Relaxed structures: Pnma PrScO3(101) on F-43m CdS(100)

1 cell of PrScO3(101) on 4 of CdS(100), with [10-1] along [01-1]; the film is strained by +3.1% and +2.7% in the plane and −2.0% along its normal. The learned potential PET-MAD placed the film on the substrate, for up to three pairs of terminations. DFT then relaxed up to 6 Å on each side of the interface, with the rest of the substrate held and the rest of the film rigid, and the same atoms of each slab alone.

The interface (32 Cd, 60 O, 20 Pr, 32 S and 20 Sc atoms), relaxed in r2SCAN+rVV10:
164
Lattice="0 8.2902 0 -8.2902 0 0 0 0 56" pbc="T T F"
Cd -4.143 4.137 6.966
Cd -8.288 8.282 6.966
S -6.468 4.144 7.17
S -1.817 4.143 7.167
S -5.963 8.288 7.167
S -2.323 8.289 7.17
Cd -6.217 2.069 8.657
Cd -2.072 2.071 8.66
Cd -6.217 6.216 8.66
Cd -2.072 6.214 8.657
S -4.145 2.085 10.142
S 0.001 2.061 10.143
S -4.144 6.206 10.143
S 0 6.23 10.142
Cd -4.145 0 11.592
Cd 0 0 11.592
Cd -4.145 4.145 11.592
Cd 0 4.145 11.592
S -6.218 0 13.058
S -2.072 0 13.058
S -6.218 4.145 13.058
S -2.072 4.145 13.058
Cd -6.218 2.072 14.523
Cd -2.072 2.072 14.523
Cd -6.218 6.218 14.523
Cd -2.072 6.218 14.523
S -4.145 2.072 15.989
S 0 2.072 15.989
S -4.145 6.218 15.989
S 0 6.218 15.989
Cd -4.145 0 17.454
Cd 0 0 17.454
Cd -4.145 4.145 17.454
Cd 0 4.145 17.454
S -6.218 0 18.92
S -2.072 0 18.92
S -6.218 4.145 18.92
S -2.072 4.145 18.92
Cd -6.218 2.072 20.385
Cd -2.072 2.072 20.385
Cd -6.218 6.218 20.385
Cd -2.072 6.218 20.385
S -4.145 2.072 21.851
S 0 2.072 21.851
S -4.145 6.218 21.851
S 0 6.218 21.851
Cd -4.145 0 23.316
Cd 0 0 23.316
Cd -4.145 4.145 23.316
Cd 0 4.145 23.316
S -6.221 0.172 24.731
S -2.055 3.997 24.74
S -6.229 4.178 24.779
S -2.059 8.24 24.835
Cd -6.357 6.381 26.088
Cd -2.193 6.022 26.193
Cd -1.712 2.031 26.315
Cd -5.952 2.143 26.3
S -4.362 6.085 27.541
S -0.12 6.297 27.604
S -3.869 2.248 27.72
S -7.98 1.993 27.954
Cd -3.33 8.173 28.458
Cd -7.418 4.315 28.756
O -1.624 0.146 29.936
O -4.845 0.103 30.192
Sc -1.188 2.126 30.247
Sc -4.919 2.168 30.236
O -5.683 4.121 30.245
O -3 6.065 30.223
Sc -5.149 6.293 30.155
Sc -0.959 6.442 30.154
O -0.715 4.183 30.532
O -7.176 6.524 30.599
O -3.073 2.393 30.923
Pr -3.074 8.243 31.946
O -0.353 1.752 32.005
Pr -2.936 4.533 31.987
O -5.725 1.925 32.067
O -4.732 6.465 32.14
Pr -7.218 4.031 32.207
O -1.221 6.735 32.162
Pr -7.1 8.12 32.339
O -7.134 5.961 33.63
O -1.323 4.158 33.701
O -2.981 1.487 33.814
O -4.553 4.135 33.772
Sc -5.087 2.106 34.055
Sc -0.897 2.056 34.065
Sc -5.092 6.166 34.115
Sc -0.877 6.225 34.116
O -7.148 2.679 34.343
O -5.506 8.278 34.376
O -0.442 0.009 34.468
O -2.98 6.492 34.552
Pr -2.984 4.21 35.761
Pr -2.984 0.206 35.885
O -5.55 5.732 36.047
O -0.418 5.732 36.046
O -4.564 2.401 36.056
O -1.405 2.401 36.056
Pr -7.129 7.925 36.218
Pr -7.129 3.921 36.342
O -7.129 1.68 37.451
O -4.598 8.15 37.643
O -1.37 8.15 37.643
O -2.984 5.493 37.751
Sc -5.057 1.922 38.028
Sc -0.911 1.922 38.028
Sc -5.057 6.067 38.028
Sc -0.911 6.067 38.028
O -7.129 6.641 38.304
O -5.516 3.984 38.412
O -0.452 3.984 38.411
O -2.984 2.164 38.604
Pr -2.984 8.213 39.714
Pr -2.984 4.209 39.838
O -5.55 1.444 40
O -0.418 1.444 40
O -4.564 6.404 40.009
O -1.405 6.403 40.009
Pr -7.129 3.638 40.171
Pr -7.129 7.924 40.295
O -7.129 5.682 41.404
O -4.598 3.863 41.596
O -1.37 3.863 41.597
O -2.984 1.206 41.704
Sc -5.057 1.78 41.981
Sc -0.911 1.78 41.981
Sc -5.057 5.925 41.981
Sc -0.911 5.925 41.981
O -7.129 2.353 42.257
O -5.516 7.987 42.365
O -0.452 7.986 42.365
O -2.984 6.167 42.557
Pr -2.98 3.858 43.682
Pr -2.982 8.211 43.806
O -4.604 2.088 43.985
O -1.365 2.087 43.985
O -5.546 5.468 43.951
O -0.426 5.46 43.951
Pr -7.128 7.789 44.107
Pr -7.126 3.651 44.235
O -7.13 1.49 45.446
O -2.986 5.185 45.614
O -4.555 7.89 45.584
O -1.408 7.888 45.58
Sc -5.071 5.859 45.911
Sc -0.895 5.857 45.913
Sc -5.058 1.647 46.078
Sc -0.91 1.645 46.079
O -7.13 6.441 46.163
O -5.455 3.75 46.421
O -0.51 3.749 46.422
O -2.984 1.97 46.592
Pr -2.98 7.964 47.646
Pr -2.984 4.239 47.667
O -4.402 6.119 47.836
O -1.57 6.116 47.836
O -0.464 1.041 47.987
O -5.511 1.052 47.988
Pr -7.129 3.351 48.084
Pr -7.123 7.434 48.233
O -7.131 5.276 49.022

The strained slab of Pnma PrScO3(101) alone (60 O, 20 Pr and 20 Sc atoms), relaxed in r2SCAN+rVV10:
100
Lattice="0 8.2902 0 -8.2902 0 0 0 0 32" pbc="T T F"
O -2.975 6.08 6.528
O -4.92 0.116 6.586
O -1.034 0.116 6.583
Sc -5.061 6.33 6.661
Sc -0.888 6.33 6.661
Sc -4.883 2.116 6.831
Sc -1.066 2.115 6.831
O -5.249 4.135 6.932
O -0.701 4.134 6.933
O -7.12 6.375 7.069
O -2.975 2.256 7.319
Pr -2.975 8.227 8.342
Pr -2.974 4.504 8.371
O -5.714 1.884 8.558
O -0.234 1.882 8.557
Pr -7.12 4.116 8.558
O -4.649 6.541 8.597
O -1.3 6.542 8.597
Pr -7.118 8.126 8.743
O -7.119 5.985 10.038
O -2.974 1.463 10.228
O -4.552 4.16 10.202
O -1.395 4.159 10.202
Sc -5.086 2.115 10.533
Sc -0.862 2.114 10.533
Sc -5.07 6.199 10.575
Sc -0.878 6.199 10.575
O -7.119 2.724 10.82
O -5.52 0.002 10.852
O -0.428 0.002 10.852
O -2.974 6.518 11.04
Pr -2.974 4.233 12.214
Pr -2.974 0.229 12.337
O -4.554 2.424 12.508
O -1.394 2.424 12.508
O -5.54 5.755 12.499
O -0.407 5.755 12.499
Pr -7.119 7.948 12.671
Pr -7.118 3.945 12.794
O -7.119 1.703 13.904
O -4.588 8.173 14.096
O -1.36 8.173 14.096
O -2.974 5.516 14.203
Sc -5.046 1.945 14.48
Sc -0.901 1.945 14.48
Sc -5.046 6.09 14.48
Sc -0.901 6.091 14.48
O -7.119 6.664 14.757
O -5.505 4.007 14.864
O -0.442 4.007 14.864
O -2.974 2.187 15.057
Pr -2.974 8.236 16.167
Pr -2.974 4.232 16.29
O -5.54 1.467 16.452
O -0.407 1.467 16.452
O -4.554 6.427 16.461
O -1.394 6.427 16.461
Pr -7.119 3.661 16.624
Pr -7.118 7.947 16.747
O -7.119 5.706 17.857
O -4.588 3.886 18.049
O -1.36 3.886 18.049
O -2.974 1.229 18.156
Sc -5.046 1.803 18.433
Sc -0.901 1.803 18.433
Sc -5.046 5.948 18.433
Sc -0.901 5.948 18.433
O -7.119 2.377 18.71
O -5.505 8.01 18.817
O -0.442 8.01 18.817
O -2.974 6.19 19.01
Pr -2.97 3.881 20.135
Pr -2.971 8.235 20.259
O -4.593 2.111 20.438
O -1.354 2.11 20.438
O -5.536 5.491 20.403
O -0.416 5.483 20.404
Pr -7.118 7.812 20.559
Pr -7.116 3.675 20.687
O -7.119 1.513 21.898
O -4.544 7.913 22.036
O -1.397 7.911 22.033
O -2.976 5.209 22.066
Sc -5.061 5.882 22.364
Sc -0.884 5.88 22.366
Sc -5.047 1.67 22.531
Sc -0.9 1.668 22.532
O -7.119 6.464 22.615
O -5.445 3.773 22.873
O -0.5 3.772 22.874
O -2.973 1.993 23.045
Pr -2.974 4.262 24.12
Pr -2.969 7.987 24.098
O -4.391 6.142 24.288
O -1.559 6.139 24.288
O -5.501 1.075 24.441
O -0.453 1.064 24.439
Pr -7.118 3.374 24.537
Pr -7.113 7.457 24.685
O -7.12 5.299 25.474

The interface (32 Cd, 60 O, 20 Pr, 32 S and 20 Sc atoms), relaxed in r2SCAN+rVV10:
164
Lattice="0 8.2902 0 -8.2902 0 0 0 0 56" pbc="T T F"
Cd -4.143 4.137 7.334
Cd -8.288 8.282 7.334
S -6.468 4.144 7.538
S -1.817 4.143 7.535
S -5.963 8.288 7.535
S -2.323 8.289 7.538
Cd -6.217 2.069 9.025
Cd -2.072 2.071 9.028
Cd -6.217 6.216 9.028
Cd -2.072 6.214 9.025
S -4.145 2.085 10.51
S 0.001 2.061 10.51
S -4.144 6.206 10.51
S 0 6.23 10.51
Cd -4.145 0 11.96
Cd 0 0 11.96
Cd -4.145 4.145 11.96
Cd 0 4.145 11.96
S -6.218 0 13.425
S -2.072 0 13.425
S -6.218 4.145 13.425
S -2.072 4.145 13.425
Cd -6.218 2.072 14.891
Cd -2.072 2.072 14.891
Cd -6.218 6.218 14.891
Cd -2.072 6.218 14.891
S -4.145 2.072 16.356
S 0 2.072 16.356
S -4.145 6.218 16.356
S 0 6.218 16.356
Cd -4.145 0 17.822
Cd 0 0 17.822
Cd -4.145 4.145 17.822
Cd 0 4.145 17.822
S -6.218 0 19.287
S -2.072 0 19.287
S -6.218 4.145 19.287
S -2.072 4.145 19.287
Cd -6.218 2.072 20.753
Cd -2.072 2.072 20.753
Cd -6.218 6.218 20.753
Cd -2.072 6.218 20.753
S -4.145 2.072 22.218
S 0 2.072 22.218
S -4.145 6.218 22.218
S 0 6.218 22.218
Cd -4.145 0 23.684
Cd 0 0 23.684
Cd -4.145 4.145 23.684
Cd 0 4.145 23.684
S -6.206 0.043 25.115
S -6.227 4.254 25.107
S -2.043 4.135 25.182
S -2.075 8.137 25.171
Cd -1.917 1.965 26.531
Cd -6.242 2.18 26.505
Cd -6.317 6.287 26.598
Cd -2.052 6.115 26.792
S -4.069 2.384 27.859
S -8.149 1.756 28.079
S -4.295 6.032 28.21
S -8.209 6.486 28.258
Cd -4.437 0.113 28.503
Cd -0.232 4.079 28.777
O -2.099 4.402 29.762
Pr -2.587 2.289 30.554
Pr -2.303 6.496 30.645
O -4.215 0.396 30.704
O -1.1 0.329 30.866
O -4.866 3.563 30.934
O -7.72 3.834 30.861
Pr -6.221 5.654 30.969
Pr -6.442 1.851 31.09
O -6.55 7.822 32.083
O -4.033 6.061 32.281
O -0.806 6.067 32.406
O -2.333 3.382 32.605
Sc -0.307 8.149 32.641
Sc -0.256 4.012 32.747
Sc -4.479 8.113 32.75
Sc -4.41 3.944 32.859
O -8.04 1.923 33.055
O -6.448 4.633 33.094
O -4.912 1.877 33.173
O -2.448 0.042 33.348
Pr -2.315 6.13 34.455
Pr -2.358 2.047 34.596
O -0.687 4.354 34.746
O -8.138 7.704 34.728
O -4.977 7.679 34.728
O -3.896 4.335 34.794
Pr -6.538 1.555 34.912
Pr -6.55 5.88 35.061
O -6.511 3.605 36.145
O -3.979 1.785 36.338
O -0.752 1.785 36.338
O -2.365 7.418 36.445
Sc -4.438 3.847 36.722
Sc -0.292 3.847 36.722
Sc -4.438 7.992 36.722
Sc -0.292 7.993 36.722
O -6.511 0.276 36.998
O -8.124 5.909 37.106
O -4.897 5.909 37.106
O -2.365 4.089 37.299
Pr -2.365 1.848 38.408
Pr -2.365 6.134 38.532
O -3.946 0.039 38.703
O -0.786 0.038 38.703
O -8.089 3.369 38.694
O -4.931 3.369 38.694
Pr -6.511 5.563 38.865
Pr -6.51 1.559 38.989
O -6.511 7.608 40.099
O -3.979 5.788 40.291
O -0.752 5.788 40.291
O -2.365 3.131 40.398
Sc -4.438 3.705 40.675
Sc -0.292 3.705 40.675
Sc -4.438 7.85 40.675
Sc -0.292 7.85 40.675
O -6.511 4.279 40.952
O -8.124 1.621 41.059
O -4.897 1.622 41.059
O -2.365 8.092 41.252
Pr -2.365 5.85 42.362
Pr -2.365 1.846 42.485
O -8.089 7.372 42.647
O -4.931 7.372 42.647
O -3.946 4.041 42.656
O -0.786 4.041 42.656
Pr -6.511 1.275 42.819
Pr -6.51 5.562 42.942
O -6.511 3.32 44.052
O -3.988 1.504 44.31
O -0.742 1.503 44.311
O -2.367 7.102 44.322
Sc -4.41 3.598 44.585
Sc -0.322 3.595 44.584
Sc -4.392 7.687 44.627
Sc -0.338 7.687 44.627
O -6.513 0.025 44.94
O -8.1 5.642 44.958
O -4.922 5.643 44.958
O -2.366 3.798 45.117
Pr -2.361 1.654 46.494
O -8.187 3.275 46.569
O -4.837 3.279 46.569
Pr -2.365 5.652 46.622
O -3.792 7.888 46.619
O -0.943 7.887 46.619
Pr -6.507 1.579 46.807
Pr -6.511 5.341 46.786
O -6.51 7.594 47.954
O -2.366 3.471 48.083
O -4.24 5.671 48.282
O -0.492 5.671 48.281
Sc -4.582 7.7 48.374
Sc -0.149 7.701 48.373
Sc -4.425 3.488 48.515
Sc -0.307 3.488 48.516
O -4.468 1.408 48.583
O -0.274 1.407 48.582
O -6.512 3.693 48.622

The strained slab of Pnma PrScO3(101) alone (60 O, 20 Pr and 20 Sc atoms), relaxed in r2SCAN+rVV10:
100
Lattice="0 8.2902 0 -8.2902 0 0 0 0 33.6" pbc="T T F"
O -2.42 4.883 7.299
Pr -2.617 2.818 8.077
O -0.586 0.353 8.444
O -3.976 0.478 8.449
Pr -2.305 6.839 8.377
O -4.879 3.631 8.585
O -7.829 3.785 8.581
Pr -6.367 5.668 8.823
Pr -6.497 1.85 8.858
O -6.443 7.865 9.87
O -3.997 6.117 10.028
O -0.695 6.112 10.083
O -2.326 3.452 10.239
Sc -4.397 8.213 10.393
Sc -0.222 8.185 10.379
Sc -0.267 4.022 10.457
Sc -4.391 4.001 10.565
O -8.021 1.957 10.837
O -6.432 4.65 10.829
O -4.899 1.955 10.881
O -2.312 0.077 10.987
Pr -2.292 6.187 12.141
Pr -2.286 2.104 12.292
O -4.86 7.723 12.448
O -0.731 4.341 12.461
O -3.856 4.361 12.485
O -8.041 7.726 12.451
Pr -6.466 1.582 12.642
Pr -6.454 5.941 12.802
O -6.446 3.637 13.855
O -3.914 1.817 14.048
O -0.687 1.817 14.048
O -2.301 7.451 14.155
Sc -4.373 3.879 14.432
Sc -0.228 3.879 14.432
Sc -4.373 8.025 14.432
Sc -0.228 8.025 14.432
O -6.446 0.308 14.708
O -8.059 5.941 14.816
O -4.832 5.941 14.816
O -2.301 4.121 15.009
Pr -2.301 1.88 16.118
Pr -2.301 6.166 16.242
O -3.881 0.071 16.413
O -0.721 0.071 16.413
O -8.025 3.401 16.404
O -4.867 3.401 16.404
Pr -6.446 5.595 16.575
Pr -6.445 1.591 16.699
O -6.446 7.64 17.808
O -3.914 5.82 18.001
O -0.687 5.82 18.001
O -2.301 3.163 18.108
Sc -4.373 3.737 18.385
Sc -0.228 3.737 18.385
Sc -4.373 7.882 18.385
Sc -0.228 7.882 18.385
O -6.446 4.311 18.662
O -8.059 1.654 18.769
O -4.832 1.654 18.769
O -2.301 8.124 18.962
Pr -2.301 5.883 20.072
Pr -2.301 1.879 20.195
O -3.881 4.074 20.366
O -0.721 4.073 20.366
O -8.025 7.404 20.357
O -4.867 7.404 20.357
Pr -6.446 1.307 20.529
Pr -6.445 5.594 20.652
O -6.446 3.352 21.762
O -3.924 1.536 22.02
O -0.677 1.535 22.02
O -2.302 7.134 22.032
Sc -4.345 3.63 22.295
Sc -0.257 3.628 22.294
Sc -4.327 7.72 22.337
Sc -0.274 7.719 22.337
O -6.449 0.057 22.65
O -8.036 5.674 22.668
O -4.858 5.675 22.668
O -2.301 3.83 22.827
Pr -2.296 1.686 24.204
O -8.122 3.307 24.278
O -4.772 3.311 24.279
Pr -2.3 5.684 24.332
O -3.727 7.92 24.329
O -0.878 7.919 24.329
Pr -6.443 1.611 24.517
Pr -6.446 5.373 24.496
O -6.445 7.626 25.664
O -2.301 3.503 25.793
O -4.176 5.703 25.991
O -0.427 5.704 25.991
Sc -4.518 7.732 26.084
Sc -0.084 7.733 26.083
Sc -4.36 3.52 26.225
Sc -0.242 3.52 26.225
O -4.403 1.44 26.293
O -0.209 1.439 26.292
O -6.447 3.725 26.331

The interface (32 Cd, 60 O, 20 Pr, 32 S and 20 Sc atoms), relaxed in r2SCAN+rVV10:
164
Lattice="0 8.2902 0 -8.2902 0 0 0 0 56" pbc="T T F"
Cd -4.143 4.137 6.523
Cd -8.288 8.282 6.523
S -6.468 4.144 6.727
S -1.817 4.143 6.724
S -5.963 8.288 6.724
S -2.323 8.289 6.727
Cd -6.217 2.069 8.214
Cd -2.072 2.071 8.217
Cd -6.217 6.216 8.217
Cd -2.072 6.214 8.214
S -4.145 2.085 9.699
S 0.001 2.061 9.699
S -4.144 6.206 9.699
S 0 6.23 9.699
Cd -4.145 0 11.149
Cd 0 0 11.149
Cd -4.145 4.145 11.149
Cd 0 4.145 11.149
S -6.218 0 12.614
S -2.072 0 12.614
S -6.218 4.145 12.614
S -2.072 4.145 12.614
Cd -6.218 2.072 14.08
Cd -2.072 2.072 14.08
Cd -6.218 6.218 14.08
Cd -2.072 6.218 14.08
S -4.145 2.072 15.545
S 0 2.072 15.545
S -4.145 6.218 15.545
S 0 6.218 15.545
Cd -4.145 0 17.011
Cd 0 0 17.011
Cd -4.145 4.145 17.011
Cd 0 4.145 17.011
S -6.218 0 18.476
S -2.072 0 18.476
S -6.218 4.145 18.476
S -2.072 4.145 18.476
Cd -6.218 2.072 19.942
Cd -2.072 2.072 19.942
Cd -6.218 6.218 19.942
Cd -2.072 6.218 19.942
S -4.145 2.072 21.407
S 0 2.072 21.407
S -4.145 6.218 21.407
S 0 6.218 21.407
Cd -4.145 0 22.873
Cd 0 0 22.873
Cd -4.145 4.145 22.873
Cd 0 4.145 22.873
S -6.209 0.072 24.295
S -6.22 4.034 24.28
S -2.078 4.206 24.378
S -2.069 8.255 24.375
Cd -6.187 6.183 25.512
Cd -2.098 2.084 25.786
Cd -6.198 2.066 25.889
Cd -2.085 6.24 25.992
S -0.019 2.427 27.24
S -4.13 1.715 27.311
S -4.299 5.766 27.285
S -8.09 6.693 27.251
Cd -5.414 7.809 28.017
Cd -7.181 4.627 28.118
O -6.202 0.511 29.724
O -6.301 3.552 29.708
Pr -8.194 1.946 30.057
Pr -4.536 2.1 30.139
O -2.208 2.013 30.872
O -0.229 4.084 31.355
O -0.212 8.223 31.414
Sc -6.445 4.168 31.663
Sc -6.392 8.165 31.662
Sc -2.188 0.004 31.765
Sc -2.175 4.041 31.761
O -6.154 6.165 31.797
O -4.275 0.28 31.99
O -6.587 2.024 31.989
O -4.285 3.785 31.984
O -2.332 6.167 32.172
Pr -0.138 6.189 33.336
Pr -4.381 6.16 33.385
O -1.897 0.524 33.628
O -1.897 3.515 33.623
O -6.931 4.376 33.689
O -6.896 7.961 33.691
Pr -4.063 2.021 33.801
Pr -8.152 2.021 33.869
O -6.024 2.024 35.117
O -4.236 4.555 35.187
O -4.233 7.773 35.192
O -1.583 6.167 35.328
Sc -6.302 4.093 35.605
Sc -2.158 4.094 35.605
Sc -6.302 8.239 35.605
Sc -2.158 8.239 35.605
O -2.731 2.022 35.881
O -0.074 0.408 35.989
O -0.074 3.635 35.989
O -6.544 6.167 36.181
Pr -4.303 6.167 37.291
Pr -0.299 6.167 37.415
O -5.824 0.442 37.577
O -5.824 3.6 37.577
O -2.494 4.587 37.586
O -2.494 7.747 37.586
Pr -8.018 2.022 37.748
Pr -4.014 2.021 37.872
O -1.773 2.022 38.981
O -8.243 4.553 39.174
O -8.243 7.78 39.174
O -5.586 6.167 39.281
Sc -6.16 4.094 39.558
Sc -2.015 4.093 39.558
Sc -6.16 8.239 39.558
Sc -2.015 8.239 39.558
O -6.734 2.022 39.834
O -4.077 0.408 39.942
O -4.077 3.635 39.942
O -2.257 6.167 40.135
Pr -0.015 6.167 41.244
Pr -4.302 6.167 41.368
O -1.537 0.442 41.53
O -1.537 3.6 41.53
O -6.496 4.587 41.539
O -6.497 7.747 41.539
Pr -3.73 2.022 41.701
Pr -8.017 2.021 41.825
O -5.775 2.022 42.934
O -3.956 4.553 43.127
O -3.956 7.78 43.127
O -1.299 6.167 43.234
Sc -6.017 4.093 43.511
Sc -1.873 4.094 43.511
Sc -6.018 8.239 43.511
Sc -1.873 8.239 43.511
O -2.446 2.022 43.788
O -8.079 0.408 43.895
O -8.079 3.635 43.895
O -6.269 6.166 44.003
Pr -8.204 6.164 45.332
Pr -4.16 6.164 45.3
O -5.503 0.276 45.448
O -5.5 3.768 45.448
O -2.116 4.658 45.503
O -2.115 7.676 45.503
Pr -7.913 2.02 45.724
Pr -3.931 2.019 45.768
O -1.703 2.022 46.986
O -5.717 6.168 47.108
O -8.053 4.436 47.189
O -8.053 7.896 47.19
O -6.209 2.023 47.393
Sc -1.868 4.142 47.365
Sc -1.868 8.19 47.366
Sc -5.922 0.047 47.536
Sc -5.924 3.997 47.537
O -3.833 4.102 47.739
O -3.834 8.234 47.74
O -1.859 6.166 48.361
Pr -7.757 6.168 49.014
Pr -4.249 6.164 49.108
O -6.08 4.744 49.424
O -6.078 7.594 49.426

The strained slab of Pnma PrScO3(101) alone (60 O, 20 Pr and 20 Sc atoms), relaxed in r2SCAN+rVV10:
100
Lattice="0 8.2902 0 -8.2902 0 0 0 0 33.6" pbc="T T F"
O -6.26 0.563 6.962
O -6.26 3.478 6.962
Pr -8.083 2.021 7.325
Pr -4.602 2.021 7.442
O -2.195 2.021 7.992
O -0.222 4.081 8.644
O -0.222 8.251 8.644
Sc -6.418 4.192 8.847
Sc -6.418 8.139 8.847
Sc -2.183 0.017 9.007
Sc -2.183 4.024 9.007
O -6.127 6.166 9.017
O -4.281 0.305 9.227
O -4.281 3.736 9.227
O -6.606 2.021 9.259
O -2.344 6.166 9.395
Pr -4.402 6.166 10.64
Pr -0.131 6.166 10.589
O -1.907 0.536 10.866
O -1.907 3.505 10.866
O -6.888 4.396 10.926
O -6.888 7.935 10.926
Pr -8.153 2.021 11.111
Pr -4.085 2.021 11.063
O -6.039 2.021 12.37
O -4.239 4.553 12.434
O -4.239 7.778 12.434
O -1.592 6.166 12.57
Sc -6.311 4.093 12.847
Sc -2.167 4.093 12.847
Sc -6.311 8.238 12.848
Sc -2.166 8.238 12.847
O -2.74 2.021 13.124
O -0.083 0.407 13.231
O -0.083 3.634 13.231
O -6.553 6.166 13.424
Pr -4.312 6.166 14.534
Pr -0.308 6.166 14.657
O -5.833 0.442 14.819
O -5.833 3.6 14.819
O -2.502 4.586 14.828
O -2.503 7.746 14.829
Pr -8.027 2.021 14.991
Pr -4.023 2.02 15.114
O -1.782 2.021 16.224
O -8.252 4.552 16.416
O -8.252 7.78 16.416
O -5.595 6.166 16.523
Sc -6.169 4.093 16.8
Sc -2.024 4.093 16.8
Sc -6.169 8.238 16.8
Sc -2.024 8.238 16.801
O -6.743 2.021 17.077
O -4.086 0.407 17.185
O -4.085 3.634 17.184
O -2.266 6.166 17.377
Pr -0.024 6.166 18.487
Pr -4.311 6.166 18.61
O -1.546 0.442 18.773
O -1.546 3.6 18.772
O -6.505 4.586 18.782
O -6.505 7.746 18.782
Pr -3.739 2.021 18.944
Pr -8.026 2.02 19.067
O -5.784 2.021 20.177
O -3.965 4.552 20.369
O -3.965 7.78 20.369
O -1.308 6.166 20.477
Sc -6.026 4.093 20.753
Sc -1.882 4.093 20.754
Sc -6.026 8.238 20.754
Sc -1.881 8.238 20.753
O -2.455 2.021 21.03
O -8.088 0.407 21.138
O -8.088 3.634 21.137
O -6.277 6.166 21.245
Pr -4.169 6.163 22.543
Pr -8.213 6.163 22.575
O -5.512 0.276 22.691
O -5.509 3.767 22.691
O -2.125 4.657 22.745
O -2.124 7.676 22.746
Pr -7.922 2.019 22.967
Pr -3.94 2.018 23.011
O -1.712 2.021 24.228
O -8.062 4.436 24.432
O -5.726 6.167 24.351
O -8.062 7.895 24.433
O -6.218 2.022 24.635
Sc -1.877 4.141 24.607
Sc -1.877 8.19 24.608
Sc -5.931 0.047 24.778
Sc -5.933 3.997 24.779
O -3.842 4.101 24.981
O -3.842 8.233 24.982
O -1.868 6.166 25.604
Pr -7.766 6.167 26.257
Pr -4.258 6.163 26.35
O -6.089 4.743 26.667
O -6.087 7.594 26.668
